Relaxed surfaces of SrGa12O19 (P63mc)

Miller indices refer to the conventional cell with roughly a = 5.9 Å, c = 23.1 Å. A slab's termination, or an adsorbate's site, needn't be the most stable one. Unless it was free, the lattice is the bulk crystal's, which may come from another functional.

A (11-22) slab (96 Ga, 152 O and 8 Sr atoms), relaxed in r2SCAN with the first 104 atoms held:
256
Lattice="10.0407 0 0 0 23.541 0 0 0 27.9682" pbc="T T F"
Ga 3.347 8.322 11.704
Ga 1.673 20.092 11.704
O 5.799 2.569 11.841
O 9.262 14.34 11.841
Sr 6.694 9.618 12.033
O 1.828 9.66 12.044
O 3.192 21.431 12.044
Sr 8.367 21.389 12.033
Ga 0 9.793 12.077
Ga 5.02 21.563 12.077
O 9.259 4.938 12.241
O 5.802 16.708 12.241
O 4.239 4.891 12.425
Ga 3.347 10.976 12.378
O 0.782 16.662 12.425
Ga 1.673 22.746 12.378
O 5.02 0.077 12.599
O 9.995 0.089 12.603
Ga 5.863 6.189 12.647
O 0 11.848 12.599
O 5.066 11.86 12.603
Ga 9.199 17.959 12.647
Ga 0.842 6.184 12.666
Ga 4.178 17.955 12.666
Ga 6.715 0.993 12.832
O 7.509 7.095 12.848
Ga 8.346 12.764 12.832
O 7.552 18.866 12.848
O 2.488 7.077 12.922
O 2.532 18.847 12.922
O 3.462 2.237 13.148
O 8.367 2.184 13.135
O 1.558 14.008 13.148
O 6.694 13.954 13.135
Ga 1.673 2.806 13.293
O 4.106 9.337 13.318
Ga 3.347 14.576 13.293
O 0.914 21.107 13.318
Ga 5.02 3.41 13.446
Ga 0 15.18 13.446
Ga 8.367 4.009 13.598
O 9.127 9.271 13.578
Ga 6.694 15.779 13.598
O 5.934 21.041 13.578
O 6.584 4.558 13.738
O 8.477 16.328 13.738
O 1.673 4.627 13.756
O 3.347 16.398 13.756
O 2.488 11.493 14.045
O 7.508 11.512 13.969
O 2.533 23.264 14.045
O 7.553 23.283 13.969
Ga 3.336 5.829 14.061
Ga 1.684 17.6 14.061
Ga 9.193 0.641 14.219
Ga 5.868 12.411 14.219
Ga 4.173 0.632 14.255
O 0.044 6.729 14.29
O 5.02 6.695 14.281
Ga 0.847 12.402 14.255
O 0 18.465 14.281
O 4.977 18.499 14.29
O 5.799 1.905 14.456
Ga 8.367 7.608 14.513
O 9.262 13.675 14.456
Ga 6.694 19.378 14.513
O 0.779 1.856 14.65
O 4.241 13.626 14.65
Sr 1.673 8.905 14.842
Sr 3.347 20.675 14.842
O 6.849 8.947 14.853
Ga 5.02 9.079 14.887
O 8.212 20.717 14.853
Ga 0 20.849 14.887
O 4.239 4.224 15.05
O 0.782 15.995 15.05
O 9.259 4.177 15.235
Ga 8.367 10.262 15.187
O 5.802 15.948 15.235
Ga 6.694 22.032 15.187
O 0.045 11.146 15.412
O 5.02 11.134 15.409
O 0 22.904 15.409
O 4.975 22.916 15.412
Ga 0.842 5.475 15.456
Ga 5.863 5.47 15.475
Ga 4.178 17.245 15.456
Ga 9.199 17.241 15.475
Ga 1.695 0.279 15.641
Ga 3.326 12.05 15.641
O 2.488 6.381 15.658
O 7.509 6.363 15.731
O 7.552 18.133 15.731
O 2.532 18.152 15.658
O 3.347 1.47 15.944
O 1.673 13.241 15.944
O 8.483 1.523 15.958
O 6.578 13.294 15.958
Ga 6.694 2.092 16.102
O 9.127 8.623 16.128
Ga 8.367 13.862 16.102
O 5.934 20.393 16.128
Ga 0 2.696 16.256
Ga 5.02 14.467 16.256
O 4.062 10.203 7.932
O 0.958 21.973 7.932
O 2.796 1.544 8.274
O 2.224 13.314 8.274
O 9.974 8.464 8.679
O 5.087 20.235 8.679
Ga 4.394 2.228 8.805
O 5.973 3.062 8.795
Ga 0.626 13.998 8.805
O 9.088 14.832 8.795
Sr 2.062 10.04 9.045
O 7.159 10.489 8.95
Sr 2.958 21.81 9.045
O 7.902 22.26 8.95
Ga 8.309 8.926 9.167
Ga 5.092 10.741 9.21
Ga 6.752 20.697 9.167
Ga 9.969 22.511 9.21
O 4.328 5.525 9.374
O 0.693 17.296 9.374
O 5.042 0.611 9.733
O 0.083 0.807 9.721
O 9.457 5.75 9.699
O 10.019 12.382 9.733
O 4.938 12.577 9.721
O 5.604 17.521 9.699
Ga 1.811 1.506 9.831
Ga 0.74 7.164 9.844
Ga 3.209 13.276 9.831
Ga 4.281 18.934 9.844
Ga 5.629 6.597 9.93
O 7.22 7.629 9.884
Ga 8.379 11.605 9.875
Ga 9.432 18.368 9.93
O 7.841 19.4 9.884
Ga 6.682 23.376 9.875
O 2.421 7.826 10.058
O 2.6 19.596 10.058
O 3.421 2.886 10.391
O 8.559 3.01 10.405
Ga 6.762 3.47 10.367
O 1.599 14.657 10.391
O 6.502 14.781 10.405
Ga 8.299 15.241 10.367
Ga 10.006 4.208 10.66
Ga 3.375 4.766 10.72
O 8.853 9.967 10.723
Ga 5.055 15.979 10.66
Ga 1.646 16.537 10.72
O 6.208 21.738 10.723
O 4.277 9.987 10.829
O 0.744 21.757 10.829
O 6.725 5.302 10.944
O 8.336 17.073 10.944
O 1.599 5.201 10.974
O 3.421 16.972 10.974
O 2.597 0.387 11.099
O 2.424 12.157 11.099
Ga 8.346 6.471 11.174
Ga 6.715 18.241 11.174
O 7.659 0.46 11.267
Ga 9.308 1.441 11.337
O 7.402 12.23 11.267
Ga 5.753 13.211 11.337
Ga 4.178 1.366 11.408
Ga 0.843 13.137 11.408
O 5.051 7.436 11.494
O 10.01 19.207 11.494
O 0.852 2.629 11.567
O 9.956 7.515 11.556
O 4.168 14.399 11.567
O 5.105 19.286 11.556
Ga 3.337 3.259 16.335
Ga 1.683 15.029 16.335
O 4.152 8.526 16.432
O 0.868 20.296 16.432
O 1.569 3.865 16.543
O 3.451 15.635 16.543
O 6.73 3.901 16.553
O 8.331 15.672 16.553
O 2.388 10.866 16.753
O 2.632 22.637 16.753
Ga 8.287 5.131 16.939
Ga 6.774 16.902 16.939
O 7.457 10.602 17.066
Ga 0.701 11.71 17.122
Ga 5.931 11.674 17.102
O 7.604 22.373 17.066
Ga 9.13 23.445 17.102
Ga 4.32 23.48 17.122
O 10.033 5.958 17.157
O 5.028 17.729 17.157
O 0.824 1.22 17.272
O 4.994 6.091 17.255
Ga 3.245 6.848 17.254
O 4.196 12.99 17.272
O 0.027 17.862 17.255
Ga 1.775 18.619 17.254
O 5.801 1.192 17.411
O 9.26 12.963 17.411
Sr 6.786 8.01 17.475
Sr 8.275 19.781 17.475
Ga 3.354 9.676 17.692
Ga 1.667 21.446 17.692
O 1.998 8.343 17.791
Ga 0.055 8.563 17.769
O 3.023 20.114 17.791
Ga 4.966 20.333 17.769
O 9.283 3.576 17.932
O 5.778 15.347 17.932
O 4.165 3.596 17.975
O 0.855 15.366 17.975
Ga 0.892 4.686 18.2
Ga 4.128 16.456 18.2
O 0.053 10.452 18.309
O 4.967 22.223 18.309
O 4.915 10.382 18.353
O 0.105 22.153 18.353
O 7.45 5.68 18.509
O 7.611 17.45 18.509
O 2.354 5.807 18.59
O 2.667 17.578 18.59
O 8.549 0.886 18.689
Ga 5.816 4.97 18.678
O 6.512 12.657 18.689
Ga 9.245 16.74 18.678
Ga 4.981 2.107 18.771
Ga 8.046 2.57 18.815
Ga 8.298 10.268 18.842
Ga 0.039 13.878 18.771
Ga 7.015 14.34 18.815
Ga 6.763 22.039 18.842
O 3.501 1.048 18.858
O 8.666 8.428 18.896
O 1.52 12.818 18.858
O 6.395 20.199 18.896
Ga 1.689 1.485 19.025
Ga 3.332 13.255 19.025
O 6.444 3.036 19.437
O 1.688 3.401 19.415
O 8.617 14.807 19.437
O 3.332 15.171 19.415
Ga 3.233 4.467 19.478
Ga 1.788 16.237 19.478
Ga 5.623 11.402 19.859
Ga 9.438 23.173 19.859
O 4.743 5.041 20.173
O 7.155 10.553 20.225
O 0.277 16.812 20.173
O 7.906 22.324 20.225
O 0.817 0.608 20.338
O 4.204 12.378 20.338

A (11-24) slab (96 Ga, 152 O and 8 Sr atoms), relaxed in r2SCAN with the first 114 atoms held:
256
Lattice="10.0407 0 0 0 25.5929 0 0 0 28.6789" pbc="T T F"
Ga 3.347 3.031 11.972
O 7.509 6.172 11.985
Ga 6.694 15.827 11.972
O 2.532 18.969 11.985
O 1.564 3.536 12.228
O 8.477 16.332 12.228
O 0.779 0.79 12.346
O 6.694 3.599 12.26
Ga 8.367 10.096 12.31
O 9.262 13.586 12.346
O 3.347 16.396 12.26
Ga 1.673 22.892 12.31
O 5.799 0.699 12.525
O 4.241 13.496 12.525
O 0.045 10.909 12.723
O 5.02 10.898 12.718
O 5.02 23.694 12.718
O 9.995 23.705 12.723
Ga 8.356 4.706 12.823
Ga 1.684 17.502 12.823
O 9.127 8.29 12.868
O 0.914 21.087 12.868
O 4.106 8.169 13.107
Ga 3.326 11.74 13.146
O 5.934 20.965 13.107
Ga 6.715 24.537 13.146
O 0 5.501 13.227
O 5.064 5.533 13.243
O 0 18.298 13.227
O 4.977 18.329 13.243
O 9.259 2.922 13.435
O 0.782 15.719 13.435
O 4.239 2.836 13.605
O 5.802 15.633 13.605
O 8.367 0.039 13.703
O 3.462 0.088 13.727
Ga 3.347 6.341 13.654
O 1.673 12.836 13.703
O 6.578 12.885 13.727
Ga 6.694 19.138 13.654
Ga 1.673 0.611 13.993
O 2.488 10.27 13.981
Ga 8.367 13.408 13.993
O 7.553 23.067 13.981
Ga 0.842 4.045 14.123
Ga 5.863 4.053 14.106
O 7.508 10.235 14.05
Ga 4.178 16.85 14.106
Ga 9.199 16.841 14.123
O 2.533 23.031 14.05
Ga 5.02 1.167 14.276
Sr 6.694 7.534 14.26
O 1.828 7.573 14.28
Ga 0 7.694 14.341
Ga 5.02 13.963 14.276
Sr 3.347 20.331 14.26
O 8.212 20.369 14.28
Ga 0 20.491 14.341
Ga 0.847 11.092 14.422
Ga 9.193 23.889 14.422
O 7.509 4.894 14.501
Ga 5.868 11.075 14.454
O 2.532 17.69 14.501
Ga 4.173 23.872 14.454
Ga 8.367 1.718 14.556
O 2.488 4.859 14.569
Ga 1.673 14.514 14.556
O 7.552 17.656 14.569
O 6.584 2.223 14.812
O 1.673 2.286 14.845
O 3.457 15.019 14.812
O 8.367 15.083 14.845
Ga 3.347 8.782 14.894
O 4.241 12.273 14.93
Ga 6.694 21.579 14.894
O 5.799 25.07 14.93
O 9.262 12.183 15.109
O 0.779 24.979 15.109
O 0 9.585 15.302
O 5.066 9.596 15.308
O 0 22.381 15.302
O 4.975 22.392 15.308
Ga 3.336 3.393 15.407
Ga 6.705 16.189 15.407
O 4.106 6.977 15.452
O 5.934 19.774 15.452
O 9.127 6.856 15.691
Ga 8.346 10.427 15.73
O 0.914 19.652 15.691
Ga 1.695 23.224 15.73
O 0.044 4.22 15.827
O 5.02 4.188 15.811
O 5.02 16.985 15.811
O 9.997 17.016 15.827
O 4.239 1.609 16.019
O 5.802 14.406 16.019
O 9.259 1.523 16.189
Ga 8.367 5.028 16.238
O 0.782 14.319 16.189
Ga 1.673 17.825 16.238
O 6.694 11.523 16.287
O 1.558 11.572 16.311
O 3.347 24.319 16.287
O 8.483 24.368 16.311
O 2.488 8.922 16.634
O 7.508 8.957 16.565
Ga 3.347 12.094 16.577
O 7.553 21.718 16.634
O 2.533 21.753 16.565
Ga 6.694 24.891 16.577
Ga 0.842 2.74 16.69
Ga 5.863 2.732 16.707
Ga 4.178 15.528 16.707
Ga 9.199 15.537 16.69
O 8.727 10.449 7.993
O 1.314 23.245 7.993
O 2.914 0.31 8.828
O 7.126 13.107 8.828
O 1.767 10.228 9.248
Sr 6.824 10.231 9.155
Ga 10.005 10.541 9.172
Sr 3.216 23.027 9.155
O 8.274 23.025 9.248
Ga 0.035 23.337 9.172
Ga 4.482 0.958 9.453
Ga 5.558 13.754 9.453
O 5.942 1.937 9.666
O 4.098 14.734 9.666
Ga 3.28 10.934 9.997
O 4.877 12.018 10.046
Ga 6.76 23.731 9.997
O 5.164 24.815 10.046
O 9.867 12.258 10.105
O 0.174 25.054 10.105
Ga 1.863 0.12 10.349
O 4.158 9.333 10.328
Ga 8.178 12.917 10.349
O 5.882 22.13 10.328
O 0.109 6.848 10.573
O 9.033 9.393 10.568
O 9.932 19.644 10.573
O 1.008 22.189 10.568
O 4.336 4.129 10.858
O 5.704 16.926 10.858
O 9.408 4.159 11.106
O 0.633 16.956 11.106
O 3.379 1.309 11.162
O 8.513 1.385 11.229
Ga 8.602 7.582 11.197
O 6.662 14.106 11.162
O 1.527 14.181 11.229
Ga 1.439 20.379 11.197
Ga 6.757 1.914 11.273
O 7.383 11.521 11.348
Ga 3.283 14.711 11.273
O 2.658 24.318 11.348
Sr 1.735 8.548 11.386
Sr 8.306 21.344 11.386
Ga 0.841 5.42 11.496
O 2.45 11.539 11.526
Ga 9.199 18.216 11.496
O 7.591 24.336 11.526
Ga 5.702 5.068 11.566
Ga 4.339 17.864 11.566
Ga 9.944 2.505 11.727
O 6.824 8.773 11.745
Ga 0.777 12.435 11.742
Ga 0.097 15.302 11.727
O 3.217 21.57 11.745
Ga 9.264 25.232 11.742
Ga 5.794 12.429 11.805
Ga 4.247 25.225 11.805
Ga 5.053 9.123 11.875
Ga 4.988 21.92 11.875
O 2.458 6.222 11.963
O 7.583 19.018 11.963
Sr 1.887 6.248 16.606
Sr 8.153 19.044 16.606
Ga 10.028 12.655 16.814
Ga 0.012 25.451 16.814
Ga 0.871 9.848 17.03
Ga 9.169 22.645 17.03
Ga 3.346 0.393 17.055
O 2.456 3.634 17.068
Ga 5.075 6.488 17.11
Ga 5.832 9.718 17.065
Ga 6.694 13.19 17.055
O 7.585 16.43 17.068
Ga 4.966 19.284 17.11
Ga 4.209 22.514 17.065
O 7.549 3.557 17.154
O 7.098 6.306 17.174
O 2.491 16.354 17.154
O 2.943 19.103 17.174
Ga 8.469 7.634 17.271
Ga 1.572 20.43 17.271
O 6.769 0.917 17.422
O 1.606 0.955 17.36
O 3.271 13.713 17.422
O 8.435 13.752 17.36
O 9.219 10.976 17.512
O 0.822 23.773 17.512
O 4.26 10.82 17.698
O 5.781 23.616 17.698
O 4.979 8.248 17.927
O 5.062 21.045 17.927
Ga 8.335 2.105 18.007
O 0.004 8.268 18.015
Ga 1.706 14.901 18.007
O 10.037 21.064 18.015
O 3.884 5.592 18.197
O 6.157 18.389 18.197
Ga 3.293 8.986 18.326
Ga 6.748 21.783 18.326
O 10.021 2.858 18.417
O 0.02 15.655 18.417
O 5.169 2.899 18.515
O 4.871 15.696 18.515
O 9.484 0.266 18.631
Ga 3.553 3.812 18.563
O 0.557 13.063 18.631
Ga 6.488 16.609 18.563
O 4.173 0.375 18.731
O 5.868 13.171 18.731
O 1.74 10.544 18.766
O 8.301 23.34 18.766
O 6.627 10.472 19.002
O 3.414 23.269 19.002
Ga 0.952 1.464 19.139
Ga 9.088 14.261 19.139
Ga 5.142 11.517 19.211
Ga 4.898 24.314 19.211
Ga 8.408 11.002 19.297
Ga 1.633 23.799 19.297
Ga 2.096 12.365 19.366
Ga 7.945 25.161 19.366
O 2.325 8.168 19.647
O 7.716 20.965 19.647
Ga 5.862 1.602 19.745
O 7.672 1.595 19.742
O 2.461 2.633 19.663
Ga 0.765 9.091 19.658
O 2.369 14.392 19.742
Ga 4.179 14.398 19.745
O 7.58 15.429 19.663
Ga 9.276 21.888 19.658
O 1.771 0.03 20.113
O 3.732 12.154 20.141
O 8.269 12.827 20.113
O 6.309 24.95 20.141
Ga 3.285 1.119 20.335
Ga 6.756 13.915 20.335
O 9.403 9.94 20.368
O 0.637 22.737 20.368
O 4.771 1.513 21.192
O 5.27 14.31 21.192

A (10-15) slab (96 Ga, 152 O and 8 Sr atoms), relaxed in r2SCAN with the first 96 atoms held:
256
Lattice="5.797 0 0 2.8985 33.9216 0 0 0 28.7316" pbc="T T F"
O 1.411 4.282 11.937
O 4.386 4.282 11.937
O 1.488 11.062 11.933
O 4.309 11.062 11.933
O 5.797 21.235 11.896
O 2.899 28.031 11.909
O 5.797 28.006 11.949
Ga 2.899 5.527 12.031
Ga 5.797 7.787 12.028
O 2.899 21.227 11.952
Ga 2.899 12.309 12.06
Ga 5.797 16.895 12.097
Ga 1.44 2.44 12.358
Ga 4.357 2.44 12.358
O 1.549 13.85 12.394
O 4.248 13.85 12.394
O 1.544 0.355 12.479
O 4.253 0.355 12.479
O 1.583 7.018 12.542
O 4.214 7.018 12.542
Ga 2.899 33.236 12.66
Ga 2.899 15.241 12.765
Ga 5.797 31.163 12.867
O 4.214 23.475 13.001
O 7.38 23.475 13.001
O 4.248 30.107 13.034
O 7.346 30.107 13.034
O 1.544 16.616 13.116
O 4.253 16.616 13.116
Ga 4.366 28.04 13.178
Ga 7.228 28.04 13.178
Ga 5.797 13.583 13.429
Ga 2.899 18.166 13.48
Ga 2.899 24.949 13.494
O 2.899 2.417 13.585
O 5.797 2.473 13.581
O 5.797 9.213 13.597
O 2.899 9.255 13.576
O 4.31 19.418 13.596
O 7.284 19.418 13.596
O 4.387 26.199 13.591
O 7.207 26.199 13.591
Ga 1.468 10.475 13.727
Ga 4.329 10.475 13.727
Ga 5.797 22.89 13.717
Ga 2.899 0.57 14.057
Sr 5.797 5.189 14.146
O 2.899 5.333 14.074
Ga 2.899 7.369 14.057
O 2.899 11.913 14.08
O 5.797 11.865 14.198
O 2.899 32.298 14.278
O 5.797 32.427 14.257
Ga 2.899 30.344 14.454
O 5.797 28.255 14.643
O 2.899 28.377 14.606
O 2.899 14.88 14.693
Sr 2.899 21.531 14.709
O 5.797 14.847 14.82
Ga 5.797 19.392 14.845
O 5.797 21.445 14.845
Ga 5.797 26.206 14.845
Ga 1.44 16.297 15.179
Ga 4.357 16.297 15.179
O 1.487 0.567 15.314
O 4.31 0.567 15.314
O 1.41 7.347 15.31
O 4.387 7.347 15.31
O 2.899 17.52 15.273
O 5.797 17.512 15.329
O 2.899 24.291 15.325
O 5.797 24.316 15.286
Ga 5.797 1.812 15.408
Ga 2.899 4.072 15.405
Ga 5.797 8.594 15.437
Ga 2.899 13.18 15.474
Ga 4.357 32.646 15.734
Ga 7.237 32.646 15.734
O 1.349 10.135 15.77
O 4.448 10.135 15.77
O 1.315 3.303 15.919
O 4.482 3.303 15.919
O 4.253 30.562 15.856
O 7.341 30.562 15.856
Ga 5.797 29.521 16.036
Ga 5.797 11.526 16.142
Ga 2.899 27.448 16.243
O 4.482 19.76 16.378
O 7.112 19.76 16.378
O 4.448 26.392 16.411
O 7.146 26.392 16.411
O 1.354 12.901 16.492
O 4.443 12.901 16.492
Ga 4.329 24.325 16.555
Ga 7.265 24.325 16.555
Ga 2.899 9.868 16.806
Ga 5.797 3.579 7.532
O 2.899 22.338 7.822
O 2.899 1.757 7.881
O 5.797 1.817 7.899
O 5.797 24.906 7.896
O 5.797 22.399 8.124
O 5.797 28.458 8.1
Ga 4.342 23.606 8.306
Ga 7.252 23.606 8.306
Sr 2.899 29.078 8.296
Ga 2.899 0.047 8.364
O 1.427 7.823 8.398
O 4.37 7.823 8.398
O 2.899 24.869 8.369
Ga 5.797 26.649 8.397
O 5.797 32.102 8.448
O 1.387 14.887 8.524
O 4.41 14.887 8.524
O 2.899 31.552 8.535
Ga 5.797 16.082 8.722
Ga 5.797 8.936 8.817
O 1.402 4.238 8.968
O 4.395 4.238 8.968
O 4.487 17.599 8.967
O 7.107 17.599 8.967
Ga 1.447 6.197 9.115
Ga 4.35 6.197 9.115
Ga 2.899 11.408 9.062
Ga 2.899 21.082 9.116
Ga 2.899 3.029 9.178
O 1.339 10.538 9.151
O 4.458 10.538 9.151
Ga 5.797 1.039 9.485
Ga 5.797 18.843 9.451
O 4.472 20.328 9.688
O 7.122 20.328 9.688
O 4.453 26.9 9.692
O 7.141 26.9 9.692
Ga 4.323 31.774 9.694
Ga 7.271 31.774 9.694
O 4.397 33.865 9.72
O 7.197 33.865 9.72
Ga 2.899 17.264 9.906
Ga 2.899 25.994 9.932
Ga 5.797 21.891 10.049
Ga 5.797 28.645 10.122
O 2.899 6.254 10.246
O 2.899 12.896 10.158
Ga 1.405 14.251 10.24
Ga 4.392 14.251 10.24
O 4.328 23.107 10.176
O 7.266 23.107 10.176
O 4.334 29.882 10.17
O 7.26 29.882 10.17
O 5.797 6.126 10.301
O 5.797 12.958 10.276
Ga 5.797 4.249 10.67
O 5.797 9.024 10.724
Ga 5.797 11.129 10.652
Sr 2.899 8.841 10.825
O 2.899 15.564 10.807
O 5.797 15.642 10.756
O 2.899 2.116 10.885
O 5.797 2.292 10.898
Ga 2.899 0.107 11.124
O 5.797 32.073 11.202
O 2.899 31.948 11.257
O 2.899 18.57 11.4
O 5.797 18.615 11.351
Ga 2.899 23.113 11.513
O 2.899 25.069 11.487
Ga 2.899 29.904 11.483
Sr 5.797 25.297 11.552
Ga 4.345 19.985 11.809
Ga 7.249 19.985 11.809
Ga 5.797 14.402 16.783
Ga 5.797 21.319 16.835
O 2.899 32.558 16.928
O 2.899 5.495 16.994
O 1.39 15.697 16.989
O 4.407 15.697 16.989
Ga 2.899 19.188 17.002
O 4.28 22.486 16.964
O 7.314 22.486 16.964
O 5.797 32.7 16.985
Ga 1.453 6.82 17.139
Ga 4.344 6.82 17.139
O 5.797 5.557 17.266
Sr 2.899 1.415 17.381
O 5.797 1.678 17.416
Ga 5.797 3.602 17.416
Ga 2.899 30.717 17.422
O 5.797 8.212 17.492
O 2.899 8.146 17.551
O 2.899 28.736 17.623
O 5.797 28.614 17.684
Ga 5.797 26.622 17.784
Sr 5.797 17.968 18.024
O 2.899 24.521 18.024
O 5.797 24.645 17.98
O 2.899 11.114 18.138
O 5.797 11.198 18.085
O 2.899 17.763 18.145
Ga 2.899 15.681 18.253
Ga 2.899 22.569 18.36
O 2.899 20.589 18.536
O 2.899 13.807 18.609
O 5.797 20.45 18.573
O 1.43 3.664 18.749
O 4.367 3.664 18.749
Ga 1.493 12.547 18.68
Ga 4.304 12.547 18.68
O 5.797 13.853 18.727
O 4.33 30.789 18.733
O 7.264 30.789 18.733
Ga 5.797 31.993 18.791
Ga 2.899 4.888 18.913
Ga 5.797 0.794 19.018
Ga 5.797 9.544 19.034
O 1.606 6.445 19.202
O 4.191 6.445 19.202
O 4.407 26.842 19.153
O 7.187 26.842 19.153
Ga 4.333 28.866 19.212
Ga 7.261 28.866 19.212
O 4.46 33.832 19.19
O 7.134 33.832 19.19
Ga 2.899 7.914 19.491
Ga 2.899 25.721 19.483
Ga 5.797 5.569 19.561
O 1.573 16.224 19.735
O 4.224 16.224 19.735
Ga 4.368 20.595 19.727
Ga 7.226 20.595 19.727
Ga 5.797 23.624 19.721
Ga 5.797 15.402 19.78
O 4.318 22.475 19.801
O 7.276 22.475 19.801
O 1.59 9.164 19.935
O 4.207 9.164 19.935
Ga 2.899 17.899 20.052
Ga 2.899 10.681 20.169
O 2.899 29.129 20.35
O 1.501 11.854 20.372
O 4.296 11.854 20.372
Ga 2.899 0.123 20.492
O 4.332 18.976 20.48
O 7.262 18.976 20.48
Ga 5.797 26.701 20.534
O 5.797 28.582 20.468
O 5.797 1.905 20.573
Ga 1.441 3.17 20.639
Ga 4.356 3.17 20.639
Sr 2.899 31.522 20.639
O 2.899 4.372 20.81
O 5.797 32.237 20.778
O 2.899 1.865 21.023
O 5.797 4.455 21.014
O 5.797 24.981 20.96
O 2.899 25.27 21.172
